Relaxed point defects in ZnCu2O2 (I4/mmm)

Each is one defect in a periodic cell, named by the atoms that it adds and removes. Nearby atoms may have rearranged, and its site needn't be the most stable one. Unless it was free, the lattice is the bulk crystal's, which may come from another functional.

One Zn vacancy (Cu20O20Zn9, charge -2), relaxed in r2SCAN:
49
Lattice="0 7.9029 5.6514 7.9029 0 -5.6514 -3.9514 3.9514 -8.4771" pbc="T T T"
Zn 3.955 7.888 -10.174
Zn 0.02 3.925 -9.844
Cu -2.61 5.136 -8.587
O 3.949 6.526 -8.644
O 3.967 9.231 -8.644
Cu 2.639 2.642 -8.476
Cu 2.621 5.283 -8.531
Cu 5.276 5.278 -8.479
Cu 5.281 2.624 -8.421
O -1.301 3.857 -8.406
O 1.366 3.951 -8.4
Zn 3.968 7.881 -7.246
Zn 0.007 3.975 -6.97
Cu 6.555 1.177 -5.823
O 2.642 7.869 -5.782
O 5.277 7.999 -5.781
Cu 1.411 9.214 -5.728
Cu 1.399 6.543 -5.64
O 0.141 10.519 -5.645
O -0.027 2.64 -5.526
O 0.096 5.272 -5.522
Cu -1.188 6.58 -5.457
O -2.369 7.913 -5.514
Cu -1.177 9.242 -5.514
Zn 3.976 7.921 -4.337
Zn -0.023 3.963 -4.058
O 3.862 6.599 -2.908
O 3.949 9.271 -2.899
Cu -2.583 10.45 -2.88
O 3.834 1.311 -2.786
Cu 2.549 5.318 -2.782
Cu 2.534 2.603 -2.72
Cu 5.129 2.609 -2.66
O 6.314 3.942 -2.67
O -1.377 3.952 -2.661
O 1.328 3.968 -2.662
Cu 5.141 5.287 -2.731
Zn 3.928 7.915 -1.464
Zn -0.012 3.954 -1.131
O -0.006 2.351 -0.181
Cu -1.323 6.709 -0.182
O 0.012 5.528 -0.128
Cu 6.561 6.492 -0.103
Cu 1.34 6.721 -0.132
O 5.26 7.785 -0.038
O 2.619 8.039 -0.012
Cu -1.348 9.295 -0.019
Cu 1.321 9.317 0.07
Zn 3.959 7.912 1.413

One interstitial O atom (Cu20O21Zn10, charge -2), loosely relaxed in r2SCAN:
51
Lattice="0 7.9029 5.6514 7.9029 0 -5.6514 -3.9514 3.9514 -8.4771" pbc="T T T"
Zn 3.84 7.831 -9.901
Zn 0.122 4.329 -9.748
Cu 2.77 2.484 -8.462
O 1.53 3.732 -8.465
O -1.396 3.765 -8.463
Cu -2.557 5.18 -8.475
Cu 5.152 5.224 -8.48
O 0.122 6.005 -8.485
Cu 1.932 6.114 -8.495
O 3.797 6.44 -8.512
O 3.854 9.185 -8.473
Cu 2.609 10.521 -8.468
Cu 5.411 2.635 -8.421
Zn 0.123 4.326 -7.199
Zn 3.77 7.79 -7.087
O -0.012 2.633 -5.815
O 5.306 7.895 -5.795
Cu 6.648 1.323 -5.635
O -2.581 7.949 -5.566
O 0.008 5.36 -5.481
Cu -1.302 6.632 -5.529
Cu 1.313 6.655 -5.537
O 2.583 7.998 -5.547
Cu -1.328 9.304 -5.478
Cu 1.304 9.328 -5.483
O -0.025 10.593 -5.485
Zn -0.046 3.829 -4.297
Zn 4.064 7.93 -4.273
O 4.019 1.405 -3.007
O 6.58 4.041 -2.962
Cu 2.673 2.628 -2.928
Cu 5.319 2.693 -2.946
O 1.355 3.9 -2.889
Cu 2.596 5.257 -2.904
Cu 5.265 5.311 -2.92
O 3.91 6.539 -2.865
O -1.339 4.042 -2.805
O 4.187 9.198 -2.807
Cu -2.658 10.39 -2.807
Zn 0.063 3.931 -1.432
Zn 3.978 7.868 -1.404
Cu -1.326 9.251 -0.209
Cu -1.317 6.584 -0.078
Cu 1.319 9.266 -0.113
O 0.109 2.575 -0.009
O 0.02 5.319 -0.03
Cu 1.324 6.606 -0.037
O 2.596 7.917 -0.017
O 5.332 7.924 0.02
Zn 0.154 3.947 1.391
Zn 3.947 7.794 1.442

One interstitial Cu atom (Cu21O20Zn10, charge +1), relaxed in r2SCAN:
51
Lattice="0 7.9029 5.6514 7.9029 0 -5.6514 -3.9514 3.9514 -8.4771" pbc="T T T"
Zn 0.005 3.715 -9.907
Zn 4.081 7.929 -9.928
Cu 5.341 2.661 -8.551
Cu 2.731 2.658 -8.505
O -1.319 3.941 -8.471
O 1.371 3.874 -8.496
Cu 5.156 5.291 -8.499
Cu -2.383 5.45 -8.483
Cu 2.401 5.409 -8.506
Cu 0.014 6.527 -8.456
O 3.844 6.568 -8.517
O 3.961 9.311 -8.543
Zn 0.037 3.743 -7.055
Zn 3.988 7.964 -7.119
Cu -1.293 6.55 -6.038
Cu 1.281 6.553 -6.037
Cu -1.336 9.197 -5.873
O 0 5.255 -5.781
O -2.586 7.853 -5.798
O 2.563 7.854 -5.769
Cu 1.313 9.185 -5.821
O 0 10.462 -5.803
Cu 6.711 1.353 -5.698
O 5.273 7.965 -5.652
O 0.053 2.559 -5.523
Zn 3.87 7.885 -4.275
Zn 0.06 4.028 -4.216
O -1.373 4.069 -2.863
O 4.029 9.274 -2.878
O 3.93 6.556 -2.824
Cu -2.659 10.609 -2.847
O 3.949 1.325 -2.651
O 1.369 3.943 -2.733
O 6.509 3.941 -2.711
Cu 2.629 5.271 -2.727
Cu 5.256 5.284 -2.749
Cu 2.651 2.63 -2.455
Cu 5.229 2.635 -2.405
Zn -0.066 4.059 -1.394
Zn 4 7.939 -1.423
O 0.111 2.634 -0.027
Cu -1.363 6.645 0.031
Cu 6.574 6.625 -0.032
O 2.638 7.88 0.004
O 5.365 8.013 0.004
O -0.061 5.365 0.06
Cu 1.343 6.564 0.058
Cu 1.358 9.182 0.057
Cu -1.329 9.253 0.105
Zn -0.156 3.954 1.417
Zn 3.994 8.035 1.416

Cu in place of one Zn atom (Cu21O20Zn9, charge -1), relaxed in r2SCAN:
50
Lattice="0 7.9029 5.6514 7.9029 0 -5.6514 -3.9514 3.9514 -8.4771" pbc="T T T"
Zn 4.154 7.856 -10
Zn -0.036 3.982 -9.871
Cu 2.614 2.628 -8.497
O 1.361 3.967 -8.469
Cu 2.652 5.273 -8.521
O 4.002 6.514 -8.537
O 4.036 9.229 -8.549
Cu 5.258 2.585 -8.437
O -1.358 4.001 -8.431
Cu 5.3 5.224 -8.422
Cu -2.673 5.299 -8.361
Zn 3.959 7.883 -7.133
Zn 0.017 3.977 -7.032
O -2.526 7.978 -5.803
Cu -1.315 6.63 -5.722
O 2.619 7.864 -5.694
O 5.322 7.905 -5.707
Cu -1.253 9.258 -5.689
Cu 6.559 1.258 -5.645
O -0.005 2.609 -5.616
O -0.02 5.319 -5.605
Cu 1.327 6.563 -5.635
Cu 1.381 9.215 -5.643
O 0.093 10.515 -5.623
Zn 3.992 7.885 -4.281
Zn -0.06 3.969 -4.18
Cu 2.614 2.62 -2.869
O 3.946 6.53 -2.867
O 3.914 9.24 -2.856
O 3.927 1.346 -2.849
Cu 5.26 2.605 -2.782
O 1.349 3.938 -2.811
Cu 2.621 5.261 -2.839
Cu 5.289 5.267 -2.793
Cu -2.587 10.54 -2.824
O -1.355 3.88 -2.726
O 6.517 3.911 -2.663
Zn 3.918 7.87 -1.437
Zn 0.071 3.756 -1.312
O 0.062 5.354 -0.178
Cu 6.627 6.509 -0.092
Cu -1.304 6.574 -0.092
O 5.321 7.798 -0.066
Cu 1.363 6.616 -0.038
O 2.618 7.956 0.025
Cu -1.314 9.227 -0.022
Cu 1.332 9.259 0.04
O -0.083 2.552 0.158
Cu -0.565 4.524 1.4
Zn 4.029 7.88 1.4
